Relaxed surfaces of SrSi7P10 (P1)

Miller indices refer to the conventional cell with roughly a = 6.2 Å, b = 8.1 Å, c = 8.2 Å, alpha = 106.7°, beta = 99.1°, gamma = 105.2°. A slab's termination, or an adsorbate's site, needn't be the most stable one. Unless it was free, the lattice is the bulk crystal's, which may come from another functional.

A (001) slab (20 P, 14 Si and 2 Sr atoms), relaxed in r2SCAN with the first 14 atoms held:
36
Lattice="6.184 0 0 -2.1178 7.8116 0 0 0 29.852" pbc="T T F"
Si 5.861 0.717 12.317
P 0.738 2.696 12.589
Si 0.668 6.875 13.054
P 3.821 1.046 13.259
P -1.389 7.297 13.881
Si 3.767 5.245 13.973
P 1.588 5.456 14.562
P 4.606 3.701 15.289
Sr 1.448 2.226 15.948
P 4.415 0.773 16.556
Si 1.557 6.519 16.599
Si 4.549 4.693 17.243
P -0.629 6.733 17.189
P 2.396 4.833 17.846
P -0.48 5.692 7.952
Si 4.959 1.451 8.556
Sr 2.698 5.043 8.836
P -0.171 3.655 9.003
P 2.814 1.566 9.465
Si -0.385 7.278 9.621
P 5.805 0.026 10.172
P 0.772 5.996 11.066
Si -0.37 4.081 11.166
Si 2.784 2.254 11.653
P 3.69 4.367 11.789
P -0.501 3.221 18.563
Si 4.585 1.251 18.682
P 2.478 1.542 19.389
Si -0.632 7.331 19.373
Si 2.433 5.728 19.939
P 3.493 7.726 20.233
Si -0.576 4.01 20.676
P 0.4 6.047 20.897
Si 2.109 2.76 21.149
P 3.509 4.447 21.507
P 0.277 2.697 22.219

A (001) slab (40 P, 28 Si and 4 Sr atoms), relaxed in r2SCAN with the first 32 atoms held:
72
Lattice="8.0936 0 0 3.2362 11.937 0 0 0 30.579" pbc="T T F"
P 4.939 1.232 12.547
Si 3.168 2.628 12.479
P 6.557 7.2 12.547
Si 4.786 8.596 12.479
Si 0.776 0.124 13.044
Si 2.394 6.093 13.044
P 4.027 4.551 13.316
P 5.645 10.519 13.316
Si 8.079 3.524 13.781
Si 9.697 9.493 13.781
P 1.627 2.007 13.986
P 3.246 7.975 13.986
P 9.024 5.399 14.608
P 10.642 11.368 14.608
Si 5.695 0.96 14.7
Si 7.313 6.929 14.7
P 6.468 3.008 15.289
P 8.086 8.976 15.289
P 3.985 0.555 16.017
P 5.603 6.523 16.017
Sr 3.388 3.988 16.675
Sr 5.006 9.957 16.675
P 1.209 1.505 17.283
Si 7.503 2.76 17.326
P 2.827 7.473 17.283
Si 9.121 8.729 17.326
P 8.282 4.814 17.916
P 9.9 10.783 17.916
Si 4.958 0.35 17.97
Si 6.576 6.319 17.97
P 5.656 2.392 18.573
P 7.274 8.36 18.573
P 0.347 0.591 7.832
P 10.177 11.052 8.233
P 7.497 4.613 8.501
Sr 5.794 1.995 9.489
P 5.536 5.302 9.582
Sr 7.251 7.956 9.637
P 6.782 11.44 9.638
Si 1.66 0.742 9.688
P 2.456 2.817 10.224
Si 8.767 4.302 10.343
P 4.194 8.814 10.301
Si 10.593 10.399 10.343
Si 3.801 6.609 10.48
P 9.677 6.32 10.872
P 8.033 0.431 11.069
P 8.856 9.665 11.663
P 7.181 3.662 11.798
Si 5.574 5.323 11.789
Si 7.242 11.261 11.796
P 4.804 5.581 19.165
P 6.477 11.605 19.308
Si 1.666 1.282 19.421
Si 3.239 7.206 19.403
P 2.571 3.261 20.039
P 4.142 9.165 19.99
Si 8.897 4.639 20.077
Si 10.497 10.593 20.092
Si 6.545 2.047 20.647
Si 8.048 8.056 20.717
P 8.206 0.541 20.936
P 9.762 6.551 20.948
Si 5.544 5.174 21.252
Si 7.277 11.531 21.419
P 7.383 3.925 21.577
P 8.945 9.977 21.629
Si 5.315 9.066 21.84
Si 3.764 3.5 21.964
P 4.996 1.554 22.196
P 6.41 7.171 22.194
P 6.022 10.664 23.041

A (010) slab (40 P, 28 Si and 4 Sr atoms), relaxed in r2SCAN with the first 28 atoms held:
72
Lattice="8.1953 0 0 -1.968 12.2103 0 0 0 30.0551" pbc="T T F"
P 4.8 0.525 12.338
P 3.816 6.63 12.338
Si 6.489 1.813 13.058
Si 5.505 7.918 13.058
P 0.764 5.537 13.225
P -0.22 11.642 13.225
P 5.495 3.76 13.654
P 4.511 9.865 13.654
Sr 2.336 2.531 14.377
Si 7.156 5.17 14.423
Sr 1.352 8.637 14.377
Si 6.172 11.275 14.423
P 7.277 1.044 15.028
P 6.293 7.149 15.028
P 2.969 5.699 15.533
P 1.985 11.804 15.533
P -0.082 4.137 16.197
P -1.066 10.243 16.197
Si 5.567 0.704 16.525
Si 4.583 6.809 16.525
P 4.747 2.778 16.927
P 3.763 8.883 16.927
Si 1.49 5.518 17.14
Si 0.506 11.624 17.14
P 1.622 1.457 17.48
P 0.638 7.562 17.48
Si 6.483 3.99 17.735
Si 5.499 10.095 17.735
P 0.824 3.003 8.301
P -0.177 9.099 8.327
P 3.454 10.255 8.275
P 4.373 8.318 8.725
P 6.254 1.17 9.059
Si 1.407 10.263 9.404
P 2.535 0.181 9.514
Si 1.945 4.265 9.573
P 1.432 6.443 9.6
Si 6.313 9.165 9.704
Si 7.505 2.924 9.898
P 5.249 11.387 10.027
P 6.508 4.988 10.076
Si 4.33 1.319 10.313
Si 3.122 7.681 10.5
P 3.44 3.353 10.896
Si 0.901 0.126 11.24
Si -0.141 6.167 11.26
P 2.089 9.457 11.413
P -0.986 8.269 11.64
Si 4.981 4.772 11.692
Si 3.847 10.829 11.742
P 0.186 2.195 11.86
P 5.616 5.971 18.355
P 4.545 12.033 18.379
Si 3.244 2.531 18.673
Si 2.245 8.651 18.655
Si -0.003 1.151 19.048
P 2.364 4.604 18.983
P 1.306 10.721 19.025
Si -0.881 7.279 19.128
P 7.125 3.056 19.66
P 6.177 9.183 19.716
Si 0.767 4.085 20.458
Si -0.383 10.541 20.535
P 3.105 8.019 20.628
P 3.789 2.096 20.797
P 0.494 0.323 21.048
Sr 4.577 5.135 20.997
P -0.279 6.15 21.066
Sr 3.266 11.382 21.161
Si 1.047 7.996 21.363
Si 1.791 2.235 21.902
P 0.38 9.754 22.455

A (012) slab (40 P, 28 Si and 4 Sr atoms), relaxed in r2SCAN with the first 19 atoms held:
72
Lattice="6.184 0 0 -2.9315 19.9289 0 0 0 28.185" pbc="T T F"
Si -1.137 8.968 13.531
Si 1.972 7.159 13.582
Si 2.005 10.712 13.637
Si -1.145 16.252 13.65
Si -1.204 12.524 13.685
Si 2.047 18.186 13.749
Si 5.071 5.302 13.811
P -0.032 14.358 14.313
P 2.886 16.152 14.26
P -0.274 3.373 14.44
P 2.892 5.272 14.436
P -0.139 18.159 14.376
P 5.72 0.183 14.496
Sr 2.752 1.759 14.487
P -0.085 7.234 14.507
P 3.007 8.914 14.527
P -0.076 10.695 14.535
P 2.889 12.604 14.49
Si 2.93 16.191 16.505
P 1.147 1.97 8.04
P 4.215 3.949 8.332
P 1.232 19.819 8.252
Si 3.329 1.866 8.374
P 0.883 8.193 8.46
P 1.303 5.957 8.634
Si 0.225 3.909 8.666
Sr 4.075 7.334 9.055
Si 4.133 0.036 10.439
Si 0.999 1.932 10.363
Si 4.134 10.99 10.481
Si 4.156 3.57 10.603
Si 0.97 8.89 10.663
Si 1.006 5.298 10.768
P 1.997 10.857 11.321
P 2.07 0.182 11.427
P 5.183 1.768 11.441
P 2.136 7.136 11.436
P -1.146 9.077 11.352
P -1.127 16.165 11.426
P 2.067 18.056 11.423
Si -1.906 18.184 11.385
P 5.067 5.437 11.505
P -1.263 12.863 11.512
P 2.115 3.498 11.564
Sr 2.003 14.273 11.846
Si -0.299 3.475 16.625
Si -0.171 14.363 16.567
Si -0.149 17.863 16.633
Si 2.951 19.722 16.643
P -0.47 10.961 16.706
Si 2.947 5.431 16.755
Si 3.045 12.348 16.761
P 0.83 1.629 17.292
P 3.773 3.421 17.339
P 0.762 5.286 17.405
P 3.928 14.372 17.449
P 0.84 19.735 17.399
P 3.753 7.378 17.52
P 0.809 12.54 17.462
P 0.905 16.102 17.544
Sr 0.706 8.258 17.598
P -2.213 17.901 17.558
Si 3.437 0.201 19.522
Si 3.395 6.599 19.521
Si 0.748 1.576 19.559
Si 3.747 3.424 19.629
Si 0.742 5.227 19.67
P 4.838 1.606 20.51
P 1.54 7.12 20.506
P -1.325 19.715 20.509
P 1.688 3.377 20.57
P 4.794 5.199 20.584

A (01-1) slab (20 P, 14 Si and 2 Sr atoms), relaxed in r2SCAN with the first 13 atoms held:
36
Lattice="6.184 0 0 -2.7621 9.0927 0 0 0 28.0423" pbc="T T F"
P 1.334 5.558 11.928
Si 3.521 6.168 12.074
P 3.552 8.453 12.308
Si -0.453 9.061 12.457
P 2.245 2.206 12.974
Si 4.336 3.013 13.05
P 4.261 5.066 13.822
P 0.575 8.008 14.22
Si 2.632 8.931 14.324
P 5.508 2.045 14.729
Sr 1.294 4.773 15.37
P 3.667 7.668 15.865
Si -0.477 8.635 16.109
P -0.693 3.134 7.704
P 1.187 6.517 8.06
Si 0.991 4.394 8.232
Sr 6.058 0.069 9.292
P 2.353 2.952 9.251
Si 4.427 3.864 9.509
P -1.808 6.071 9.972
Si 0.369 6.608 10.137
P 0.339 8.81 10.413
P -0.747 2.596 11.103
Si 1.366 3.4 11.259
P 2.265 1.742 16.538
Si 4.44 2.271 16.726
P 4.67 4.446 16.98
P 0.608 7.287 17.569
Si 2.67 8.259 17.851
P 5.415 1.303 18.515
Si 1.463 1.87 18.642
Si 3.311 4.813 18.579
Si -0.757 7.948 19.24
P 1.476 4.014 19.307
P 3.497 6.888 19.498
P 2.095 0.613 20.385
